Relaxed structures from a DFT study of an O vacancy near the interface of amorphous HfO2 on amorphous In3GaZn2O8

They can include metastable forms and reference structures, such as a clean host or a free molecule. Learned potentials proposed many of the starting structures, and made any amorphous part.

A reaction's end (Ga10H2Hf40In30O159Zn20, charge +2), relaxed in r2SCAN:
261
Lattice="11 0 0 0 11 0 0 0 26.6804" pbc="T T T"
O 7.909 0.964 0.001
In 1.716 9.249 0.223
O 4.358 5.774 0.339
O 5.033 0.043 0.542
Ga 0.848 4.101 0.723
O 3.47 8.301 0.758
In 9.649 1.849 0.923
O 10.505 5.403 0.917
Zn 4.994 1.911 1.058
O 0.404 7.795 1.135
O 7.009 5.338 1.425
Zn 6.893 7.418 1.426
O 7.364 9.663 1.494
O 8.843 7.362 1.623
In 9.589 9.407 1.762
In 1.898 0.952 1.947
O 0.601 2.623 1.915
O 1.951 5.095 1.941
O 0.693 10.23 1.876
Zn 7.186 0.52 2.031
In 4.843 9.548 1.982
In 3.645 6.552 2.103
In 8.883 5.262 2.328
O 9.206 0.421 2.446
O 3.562 2.165 2.419
Zn 5.883 4.137 2.356
Ga 0.727 6.462 2.41
O 6.394 2.297 2.489
O 9.142 3.2 2.771
O 5.368 7.647 2.8
O 3.114 10.446 3.024
Zn 3.028 3.834 3.207
O 2.1 7.349 3.342
O 4.61 5.043 3.45
In 1.491 9.261 3.646
O 5.736 10.775 3.572
O 10.492 5.932 3.661
Zn 4.212 0.929 3.906
Zn 7.699 2.446 3.926
In 0.01 3.334 3.948
O 10.246 9.11 3.878
O 0.713 1.215 4.258
O 7.89 5.625 4.262
In 9.947 0.153 4.44
In 5.791 6.539 4.622
In 9.236 7.382 4.621
O 1.836 3.997 4.664
O 7.271 8.094 4.886
O 8.051 0.748 4.96
In 6.826 10.017 5.127
O 3.38 1.578 5.466
O 7.133 3.146 5.671
O 9.9 3.658 5.652
Ga 8.252 4.623 5.806
O 3.752 6.787 5.755
O 1.778 9.344 5.783
H 4.301 9.895 6.091
In 1.49 0.908 6.221
In 2.613 5.031 6.219
O 6.261 5.624 6.418
O 10.54 0.008 6.519
O 9.853 7.896 6.534
Ga 2.917 8.145 6.558
H 4.739 9.754 6.693
In 7.61 1.411 6.971
Zn 5.767 3.808 6.98
Zn 0.151 9.177 7.032
O 7.111 10.359 7.137
Ga 3.896 1.874 7.199
O 3.803 3.797 7.423
O 8.827 5.285 7.439
O 5.652 1.785 7.534
O 1.104 5.491 7.51
In 10.6 3.97 7.699
O 2.828 0.513 7.871
O 0.83 2.225 7.891
Ga 9.1 7.029 7.939
O 9.043 2.337 8.095
Zn 6.257 6.24 8.198
O 2.837 8.092 8.34
In 10.324 0.612 8.592
O 7.531 7.605 8.753
O 0.587 9.796 8.846
O 6.344 4.209 8.893
Zn 1.438 6.672 9.057
In 7.053 9.72 9.121
O 10.4 7.02 9.247
In 2.749 9.928 9.448
Zn 5.438 1.242 9.501
Zn 1.969 2.004 9.47
O 4.946 10.339 9.614
O 7.314 1.065 9.683
In 4.389 4.428 9.745
O 9.116 10.021 9.657
O 3.969 2.407 9.847
In 8.037 3.382 9.758
O 10.063 4.247 9.808
O 5.234 6.48 9.847
O 2.673 5.595 10.227
Ga 10.554 8.793 10.251
O 10.451 1.229 10.541
O 2.287 0.481 10.739
O 1.28 7.903 10.746
Ga 9.806 5.927 10.789
In 7.004 7.077 11.048
In 3.695 7.216 11.121
O 1.641 2.973 11.219
O 8.011 5.272 11.171
O 6.666 9.113 11.176
In 8.569 0.55 11.275
O 9.172 7.677 11.312
O 3.491 9.182 11.576
Ga 5.14 10.096 11.606
O 8.456 2.687 11.743
In 10.582 3.05 11.663
Zn 0.779 0.382 11.91
In 3.554 1.895 11.943
O 4.088 4.073 12.046
In 2.025 4.795 12.138
O 10.809 9.695 12.058
O 5.425 0.889 12.198
O 10.861 5.237 12.183
O 5.369 6.78 12.532
In 1.329 8.344 12.804
Zn 8.037 4.219 12.907
In 9.13 8.787 13.105
O 8.082 10.69 13.056
O 10.777 1.508 13.17
O 2.597 6.591 13.171
Ga 4.978 5.12 13.264
O 2.564 0.967 13.55
O 5.197 9.852 13.658
O 6.382 4.099 13.787
O 10.695 7.502 13.88
O 1.208 3.914 13.956
O 7.711 7.648 14.02
Zn 5.866 8.043 14.004
Hf 6.351 0.427 14.237
Zn 3.368 10.36 14.348
O 9.202 4.559 14.406
Hf 10.958 5.587 14.396
Zn 9.76 0.701 14.711
Hf 1.161 2.016 14.719
O 2.236 8.758 14.677
O 4.296 5.292 14.989
O 5.18 1.93 15.077
O 8.054 0.429 15.412
Hf 3.132 6.994 15.368
O 0.471 10.931 15.371
Zn 8.266 6.719 15.567
O 10.421 2.411 15.689
O 4.892 7.978 15.675
Hf 5.806 3.898 15.769
O 1.474 5.914 15.834
O 2.453 2.386 16.227
O 5.821 10.759 16.164
O 9.978 5.952 16.253
O 3.091 10.727 16.286
O 7.466 2.802 16.373
Hf 9.238 3.86 16.44
O 6.933 5.454 16.378
Hf 1.347 9.734 16.681
Hf 4.324 1.209 16.848
O 7.636 7.956 17.033
Hf 5.806 8.943 17.21
Hf 7.782 0.928 17.339
O 4.65 3.411 17.342
O 2.5 7.833 17.287
O 10.793 8.29 17.372
O 0.128 4.121 17.595
Hf 0.634 6.419 17.664
O 9.478 10.693 17.662
Hf 2.009 3.324 17.918
O 8.611 4.653 18.221
O 5.931 1.278 18.312
O 9.227 2.09 18.253
Hf 7.061 6.025 18.349
Hf 9.034 8.815 18.331
O 5.297 7.392 18.426
O 4.48 9.911 18.526
O 7.217 10.036 18.518
O 1.282 10.673 18.475
O 3.352 1.886 18.675
O 2.179 5.191 18.72
O 0.883 2.141 19.126
Hf 10.475 0.57 19.235
Hf 5.228 3.003 19.438
Hf 10.041 3.686 19.438
O 5.971 4.82 19.355
Hf 3.591 8.152 19.363
O 10.669 5.879 19.507
O 8.332 7.197 19.485
O 1.476 7.723 19.736
O 10.002 9.487 19.999
Hf 5.897 10.71 20.04
Hf 2.496 0.67 20.085
O 6.816 2.432 20.502
Hf 1.52 5.785 20.643
O 4.51 1.042 20.729
O 9.814 1.949 20.712
O 8.713 4.51 20.747
O 3.615 6.591 20.662
O 2.713 9.705 20.735
O 5.086 9.047 20.914
O 0.632 0.187 21.006
O 0.487 3.996 21.037
O 4.278 3.693 21.139
Hf 9.287 6.361 21.135
Hf 0.696 9.077 21.189
O 7.335 10.679 21.384
O 2.297 1.924 21.714
O 0.094 6.986 21.888
Hf 7.479 3.478 21.984
Hf 0.317 2.148 22.07
O 8.017 7.625 22.09
Hf 4.394 5.492 22.206
O 6.409 5.205 22.383
O 2.257 5.636 22.542
Hf 4.144 2.15 22.644
Hf 3.899 9.135 22.579
Hf 8.199 9.538 22.658
O 1.953 8.566 22.826
O 10.21 9.415 22.796
O 4.202 0.026 23.12
O 8.857 5.388 23.099
O 6.184 2.36 23.269
O 8.881 2.618 23.285
O 4.793 7.376 23.285
O 4.032 4.056 23.626
O 0.606 0.673 23.722
O 0.433 3.252 23.809
Hf 7.254 6.593 23.792
Hf 1.346 6.866 23.818
O 7.265 8.655 24.265
O 8.599 10.925 24.272
Hf 9.726 4.205 24.529
O 3.212 1.831 24.554
Hf 7.513 1.719 24.685
Hf 10.501 10.261 24.678
O 6.126 0.192 24.95
O 10.927 5.91 24.913
O 3.709 9.202 24.877
O 5.749 5.796 24.992
O 2.796 6.309 25.068
O 0.56 8.503 25.238
Hf 4.118 0.12 25.254
Hf 1.181 1.905 25.254
O 8.072 3.5 25.527
O 8.387 6.283 25.513
Hf 3.871 4.343 25.591
Hf 4.483 7.391 25.579
Hf 7.276 9.869 26.053
O 10.836 0.586 26.193
O 10.625 3.146 26.2
O 9.28 9.156 26.234
O 2.196 3.504 26.29
Zn 6.801 4.732 26.284
O 5.311 3.191 26.372
Hf 10.031 7.11 26.353
O 2.378 0.317 26.511
O 6.034 8.294 26.556

A reaction's end (Ga10H2Hf40In30O159Zn20, charge +2), relaxed in r2SCAN:
261
Lattice="11 0 0 0 11 0 0 0 26.6804" pbc="T T T"
O 7.951 0.979 0.06
O 4.383 5.782 0.333
In 1.721 9.304 0.263
O 5.069 0.083 0.596
Ga 0.897 4.053 0.753
O 3.472 8.308 0.75
O 10.584 5.396 0.932
In 9.735 1.802 0.978
Zn 5.008 1.961 1.036
O 0.411 7.828 1.159
O 7.029 5.324 1.431
Zn 6.936 7.45 1.457
O 7.513 9.612 1.454
O 8.89 7.312 1.613
In 9.654 9.375 1.803
Zn 7.248 0.483 1.99
O 0.654 2.604 1.975
O 1.992 5.048 1.97
In 4.791 9.562 2
O 0.734 10.248 1.956
In 3.689 6.552 2.098
In 1.974 0.944 2.178
In 8.91 5.247 2.324
Ga 0.742 6.426 2.372
O 9.25 0.414 2.531
O 3.622 2.228 2.467
Zn 5.971 4.178 2.475
O 6.336 2.299 2.7
O 9.178 3.184 2.739
O 5.402 7.675 2.797
O 3.159 10.385 3.126
Zn 3.028 3.897 3.276
O 2.12 7.274 3.312
O 5.906 10.761 3.423
O 4.622 5.066 3.471
O 10.562 5.843 3.677
In 1.523 9.17 3.688
Zn 4.853 1.383 3.778
O 10.253 9.059 3.903
Zn 7.893 2.401 3.999
In 0.042 3.419 4
O 7.904 5.606 4.235
O 0.858 1.255 4.311
In 10.073 0.138 4.502
In 5.744 6.587 4.672
In 9.286 7.304 4.673
O 1.931 3.846 4.841
H 3.543 10.992 4.762
O 7.318 8.047 4.938
In 6.923 9.983 5.002
O 8.155 0.704 5.081
O 3.831 0.736 5.353
O 6.997 3.08 5.634
O 9.764 3.605 5.609
O 3.797 6.88 5.68
Ga 8.047 4.625 5.845
O 1.798 9.255 5.751
In 2.557 5.26 6.237
In 1.658 1.049 6.261
O 6.286 5.503 6.362
H 4.497 9.415 6.413
O 10.694 0.013 6.513
O 9.84 7.949 6.566
Ga 3.245 8.391 6.557
Zn 5.435 3.66 6.891
In 7.452 1.47 7.023
Zn 0.288 9.142 7
O 6.614 10.439 6.996
Ga 4.572 0.072 7.257
O 5.398 1.737 7.428
O 8.795 5.282 7.432
O 0.922 5.528 7.431
In 10.545 3.938 7.64
O 3.77 4.302 7.556
O 2.778 0.219 7.774
O 0.86 2.224 7.894
Ga 9.104 7.021 7.935
O 9.018 2.31 8.059
Zn 6.271 6.093 8.167
O 2.728 8.044 8.278
In 10.319 0.604 8.53
O 7.483 7.573 8.69
O 6.294 4.108 8.822
O 0.47 9.769 8.868
Zn 1.398 6.676 8.971
In 6.954 9.678 8.989
O 4.888 10.389 9.075
O 10.372 7.024 9.29
Zn 2.059 2.007 9.394
Zn 5.368 1.368 9.493
In 2.59 9.804 9.496
O 7.218 1.065 9.551
In 4.273 4.479 9.604
O 8.987 10.016 9.566
In 8.002 3.42 9.717
O 10.021 4.241 9.785
O 5.211 6.459 9.821
O 3.922 2.456 9.909
O 2.577 5.642 10.23
Ga 10.46 8.809 10.232
O 10.357 1.188 10.502
O 2.248 0.475 10.696
O 1.316 8.035 10.738
Ga 9.753 5.922 10.786
In 6.946 7.092 10.985
O 6.538 9.148 11.028
In 3.663 7.215 11.102
In 8.446 0.535 11.172
O 1.585 2.966 11.196
O 7.964 5.28 11.15
O 9.082 7.695 11.306
O 3.583 9.222 11.444
In 10.533 3.02 11.6
O 8.396 2.671 11.695
Zn 0.71 0.387 11.829
Ga 5.16 10.092 11.771
In 3.504 1.925 11.94
O 10.722 9.704 12.037
O 5.399 0.896 12.147
O 4.015 4.097 12.07
In 1.976 4.798 12.11
O 10.812 5.243 12.175
O 5.349 6.808 12.525
In 1.256 8.348 12.807
Zn 8.011 4.204 12.881
O 7.965 10.687 12.973
In 9.073 8.813 13.1
O 10.783 1.51 13.153
Ga 4.945 5.131 13.245
O 2.562 6.616 13.153
O 2.578 0.993 13.562
O 5.184 9.861 13.7
O 6.357 4.115 13.771
O 10.639 7.508 13.872
O 1.192 3.937 13.953
Zn 5.832 8.01 14.038
O 7.684 7.698 14.067
Hf 6.369 0.446 14.261
O 9.171 4.557 14.395
Hf 10.925 5.586 14.378
Zn 3.329 10.391 14.379
O 2.216 8.779 14.65
Zn 9.793 0.718 14.71
Hf 1.165 2.045 14.7
O 4.297 5.323 14.988
O 5.178 1.935 15.071
Hf 3.104 7.005 15.348
O 8.088 0.404 15.385
O 0.493 10.947 15.381
Zn 8.268 6.731 15.575
O 10.421 2.422 15.68
O 4.861 7.999 15.694
Hf 5.803 3.912 15.757
O 1.453 5.927 15.811
O 2.455 2.388 16.224
O 9.967 5.946 16.247
O 5.857 10.779 16.179
O 7.465 2.786 16.348
O 3.107 10.724 16.315
Hf 9.228 3.861 16.436
O 6.943 5.448 16.382
Hf 1.346 9.741 16.701
Hf 4.335 1.221 16.858
O 7.635 7.951 17.053
Hf 5.808 8.944 17.22
Hf 7.792 0.917 17.329
O 4.665 3.407 17.338
O 2.477 7.836 17.268
O 10.789 8.288 17.38
O 0.129 4.12 17.59
Hf 0.639 6.417 17.654
O 9.489 10.691 17.665
Hf 2.009 3.322 17.916
O 8.616 4.647 18.222
O 5.948 1.283 18.32
O 9.222 2.085 18.26
Hf 9.04 8.814 18.346
Hf 7.073 6.025 18.356
O 5.306 7.394 18.432
O 4.497 9.913 18.535
O 7.229 10.04 18.525
O 1.284 10.674 18.492
O 3.36 1.891 18.68
O 2.184 5.191 18.709
O 0.884 2.144 19.128
Hf 10.477 0.57 19.25
Hf 5.244 3.006 19.448
Hf 10.053 3.683 19.439
O 5.977 4.824 19.36
Hf 3.613 8.157 19.389
O 10.685 5.878 19.508
O 8.347 7.19 19.496
O 1.502 7.727 19.748
O 10.014 9.489 20.009
Hf 5.911 10.712 20.049
Hf 2.504 0.679 20.099
O 6.823 2.43 20.524
Hf 1.54 5.782 20.644
O 4.52 1.04 20.734
O 9.824 1.954 20.724
O 8.723 4.505 20.744
O 3.637 6.575 20.655
O 2.728 9.718 20.747
O 5.093 9.04 20.914
O 0.64 0.192 21.018
O 0.498 3.995 21.046
O 4.291 3.686 21.146
Hf 9.313 6.349 21.14
Hf 0.716 9.077 21.196
O 7.345 10.661 21.399
O 2.314 1.921 21.735
O 0.12 6.982 21.89
Hf 7.518 3.462 22.004
Hf 0.33 2.148 22.095
O 8.052 7.612 22.102
Hf 4.419 5.487 22.209
O 6.437 5.187 22.396
O 2.283 5.633 22.54
Hf 3.921 9.143 22.597
Hf 4.172 2.142 22.657
Hf 8.22 9.527 22.673
O 1.975 8.569 22.831
O 10.232 9.406 22.802
O 4.256 0.03 23.136
O 8.893 5.357 23.105
O 6.222 2.35 23.293
O 8.925 2.595 23.304
O 4.802 7.373 23.281
O 4.062 4.05 23.631
O 0.638 0.663 23.745
O 0.472 3.236 23.837
Hf 7.296 6.568 23.799
Hf 1.379 6.864 23.825
O 7.287 8.632 24.272
O 8.625 10.909 24.302
Hf 9.772 4.188 24.55
O 3.246 1.816 24.566
Hf 7.545 1.716 24.715
Hf 10.54 10.235 24.685
O 10.963 5.901 24.915
O 3.749 9.21 24.874
O 6.167 0.189 25.001
O 5.782 5.805 24.997
O 2.833 6.299 25.063
Hf 4.159 0.118 25.285
Hf 1.229 1.869 25.293
O 0.62 8.494 25.25
O 8.104 3.503 25.533
O 8.428 6.271 25.519
Hf 3.895 4.353 25.591
Hf 4.513 7.4 25.581
Hf 7.34 9.835 26.054
O 10.882 0.532 26.221
O 10.666 3.108 26.232
O 9.336 9.121 26.209
O 5.356 3.194 26.349
O 2.236 3.495 26.295
Zn 6.826 4.733 26.295
Hf 10.069 7.104 26.355
O 2.432 0.332 26.559
O 6.048 8.313 26.571

A reaction's end (Ga10H2Hf40In30O159Zn20, charge +2), relaxed in r2SCAN:
261
Lattice="11 0 0 0 11 0 0 0 26.6804" pbc="T T T"
O 7.956 0.95 0.011
In 1.74 9.251 0.243
O 4.377 5.743 0.334
O 5.071 0.069 0.529
O 3.481 8.255 0.723
Ga 0.881 4.066 0.765
O 10.567 5.389 0.95
In 9.694 1.821 0.967
Zn 5.047 1.926 1.105
O 0.443 7.785 1.143
O 7.05 5.319 1.433
Zn 6.948 7.392 1.425
O 7.475 9.632 1.457
O 8.897 7.326 1.625
In 9.631 9.391 1.796
O 0.637 2.591 1.948
In 4.884 9.499 1.884
O 0.707 10.224 1.894
Zn 7.232 0.506 1.993
In 1.943 0.934 1.978
O 1.98 5.032 2.021
In 3.682 6.523 2.101
Zn 5.962 4.138 2.44
In 8.923 5.234 2.352
Ga 0.754 6.44 2.412
O 9.237 0.419 2.52
O 3.615 2.138 2.5
O 6.474 2.313 2.497
O 9.194 3.175 2.793
O 5.41 7.628 2.786
O 3.164 10.38 2.931
Zn 3.063 3.825 3.272
O 2.139 7.324 3.32
O 5.855 10.769 3.38
O 4.633 5.031 3.459
O 10.554 5.889 3.696
In 1.539 9.239 3.652
Zn 4.295 0.845 3.852
O 10.271 9.087 3.897
Zn 7.774 2.381 3.971
In 0.044 3.327 4.001
O 0.849 1.199 4.28
O 7.91 5.614 4.254
In 10.046 0.15 4.5
In 5.805 6.535 4.63
In 9.278 7.345 4.655
O 1.946 3.733 4.833
O 7.308 8.076 4.913
In 6.856 10.009 4.978
O 8.128 0.691 5.1
H 4.518 8.986 5.228
H 4.216 9.682 5.29
O 3.756 0.682 5.638
O 9.826 3.655 5.638
O 7.04 3.095 5.654
O 3.774 6.765 5.704
O 1.737 9.202 5.76
Ga 8.106 4.618 5.853
In 1.711 1.044 6.238
In 2.558 5.079 6.259
O 6.298 5.526 6.373
O 10.695 0.048 6.513
Ga 2.912 8.081 6.543
O 9.798 7.957 6.567
Zn 5.491 3.708 6.923
O 6.405 10.449 6.949
In 7.45 1.459 7.032
Zn 0.185 9.189 7.013
Ga 4.505 0.323 7.356
O 0.958 5.576 7.43
O 8.797 5.28 7.467
O 5.486 1.862 7.599
O 3.796 4.264 7.612
In 10.573 3.966 7.657
O 2.706 0.32 7.948
O 0.868 2.265 7.873
Ga 9.078 7.031 7.946
O 9.004 2.326 8.083
Zn 6.232 6.143 8.168
O 2.776 8.031 8.319
In 10.352 0.643 8.527
O 7.462 7.606 8.685
O 6.313 4.189 8.87
O 0.488 9.773 8.866
Zn 1.389 6.663 9.031
In 6.921 9.719 8.967
O 4.845 10.422 9.091
O 10.362 7.037 9.289
Zn 2.113 1.944 9.355
O 7.236 0.941 9.534
In 2.599 9.816 9.526
O 9.005 10 9.534
Zn 5.431 1.38 9.66
In 8.038 3.504 9.7
In 4.295 4.474 9.657
O 10.061 4.273 9.795
O 5.203 6.486 9.838
O 3.942 2.453 9.95
Ga 10.453 8.827 10.221
O 2.587 5.643 10.253
O 10.377 1.186 10.505
O 1.307 8.033 10.735
O 2.252 0.471 10.757
Ga 9.769 5.952 10.808
In 6.953 7.115 10.977
O 6.53 9.164 11.017
In 3.674 7.211 11.135
In 8.474 0.522 11.159
O 1.595 2.974 11.199
O 7.984 5.305 11.162
O 9.083 7.716 11.314
O 3.573 9.215 11.469
O 8.396 2.679 11.65
In 10.546 3.025 11.589
Ga 5.152 10.096 11.767
Zn 0.708 0.393 11.857
In 3.475 1.932 11.962
O 10.724 9.711 12.04
O 5.392 0.907 12.106
O 4.026 4.113 12.082
In 1.981 4.798 12.129
O 10.822 5.257 12.188
O 5.37 6.818 12.538
In 1.258 8.355 12.807
Zn 8.021 4.194 12.874
O 7.974 10.707 12.971
In 9.08 8.828 13.111
O 10.774 1.528 13.159
O 2.569 6.626 13.159
Ga 4.964 5.141 13.254
O 2.58 1.004 13.597
O 5.187 9.881 13.697
O 6.37 4.113 13.771
O 10.643 7.518 13.876
O 1.193 3.944 13.969
Zn 5.837 8.029 14.044
O 7.689 7.725 14.084
Hf 6.375 0.456 14.266
O 9.174 4.556 14.392
Hf 10.924 5.594 14.385
Zn 3.332 10.394 14.39
Zn 9.787 0.723 14.713
Hf 1.158 2.052 14.714
O 2.215 8.785 14.654
O 4.304 5.332 14.992
O 5.176 1.94 15.065
O 8.086 0.397 15.391
Hf 3.106 7.013 15.352
O 0.486 10.95 15.382
Zn 8.268 6.742 15.582
O 10.412 2.42 15.691
O 4.858 8.015 15.694
Hf 5.805 3.916 15.757
O 1.452 5.938 15.816
O 2.453 2.4 16.231
O 9.963 5.952 16.248
O 5.853 10.786 16.177
O 7.463 2.785 16.343
O 3.102 10.73 16.324
Hf 9.221 3.868 16.435
O 6.945 5.451 16.381
Hf 1.34 9.746 16.704
Hf 4.331 1.229 16.857
O 7.628 7.956 17.06
Hf 5.803 8.952 17.226
Hf 7.788 0.92 17.334
O 4.67 3.41 17.337
O 2.476 7.845 17.273
O 10.785 8.293 17.382
O 0.124 4.126 17.589
Hf 0.636 6.425 17.66
O 9.484 10.693 17.668
Hf 2.001 3.328 17.923
O 8.609 4.651 18.22
O 5.941 1.285 18.317
O 9.214 2.088 18.262
Hf 7.067 6.03 18.358
O 5.298 7.397 18.431
Hf 9.035 8.817 18.35
O 4.494 9.918 18.541
O 7.225 10.047 18.529
O 1.279 10.679 18.492
O 3.354 1.897 18.68
O 2.181 5.197 18.711
O 0.875 2.147 19.129
Hf 10.471 0.573 19.252
Hf 5.239 3.008 19.446
Hf 10.045 3.687 19.437
O 5.973 4.828 19.363
Hf 3.604 8.162 19.389
O 10.678 5.882 19.506
O 8.34 7.193 19.498
O 1.493 7.73 19.746
O 10.008 9.491 20.011
Hf 2.499 0.683 20.099
Hf 5.907 10.718 20.056
O 6.82 2.426 20.515
Hf 1.534 5.786 20.645
O 4.514 1.047 20.732
O 9.815 1.957 20.722
O 8.714 4.509 20.74
O 3.63 6.584 20.658
O 2.721 9.72 20.747
O 5.089 9.046 20.92
O 0.633 0.196 21.017
O 0.489 4.001 21.042
O 4.285 3.692 21.141
Hf 9.308 6.351 21.141
Hf 0.71 9.08 21.2
O 7.342 10.66 21.405
O 2.303 1.931 21.727
O 0.116 6.981 21.89
Hf 7.51 3.461 21.997
Hf 0.318 2.154 22.09
O 8.044 7.609 22.104
Hf 4.418 5.493 22.208
O 6.434 5.186 22.398
O 2.279 5.63 22.538
Hf 3.913 9.142 22.6
Hf 4.16 2.154 22.651
Hf 8.217 9.521 22.676
O 1.971 8.565 22.832
O 10.231 9.402 22.803
O 4.223 0.039 23.123
O 8.895 5.361 23.098
O 6.21 2.351 23.276
O 8.917 2.599 23.297
O 4.796 7.367 23.284
O 4.062 4.059 23.628
O 0.627 0.669 23.733
O 0.456 3.249 23.831
Hf 7.3 6.56 23.807
Hf 1.372 6.857 23.825
O 7.291 8.62 24.284
O 8.629 10.901 24.287
O 3.235 1.842 24.565
Hf 9.749 4.201 24.559
Hf 7.542 1.705 24.692
Hf 10.538 10.242 24.688
O 6.168 0.171 24.944
O 10.966 5.896 24.927
O 3.761 9.209 24.873
O 5.792 5.799 25.008
O 2.825 6.296 25.066
O 0.61 8.492 25.243
Hf 4.158 0.131 25.263
Hf 1.202 1.893 25.271
O 8.082 3.491 25.525
O 8.441 6.247 25.518
Hf 3.887 4.316 25.597
Hf 4.507 7.377 25.571
Hf 7.33 9.849 26.049
O 10.865 0.564 26.207
O 10.644 3.127 26.228
O 9.331 9.125 26.221
O 2.218 3.488 26.317
Zn 6.797 4.692 26.31
O 5.328 3.155 26.358
Hf 10.072 7.1 26.368
O 2.41 0.311 26.52
O 6.032 8.313 26.594
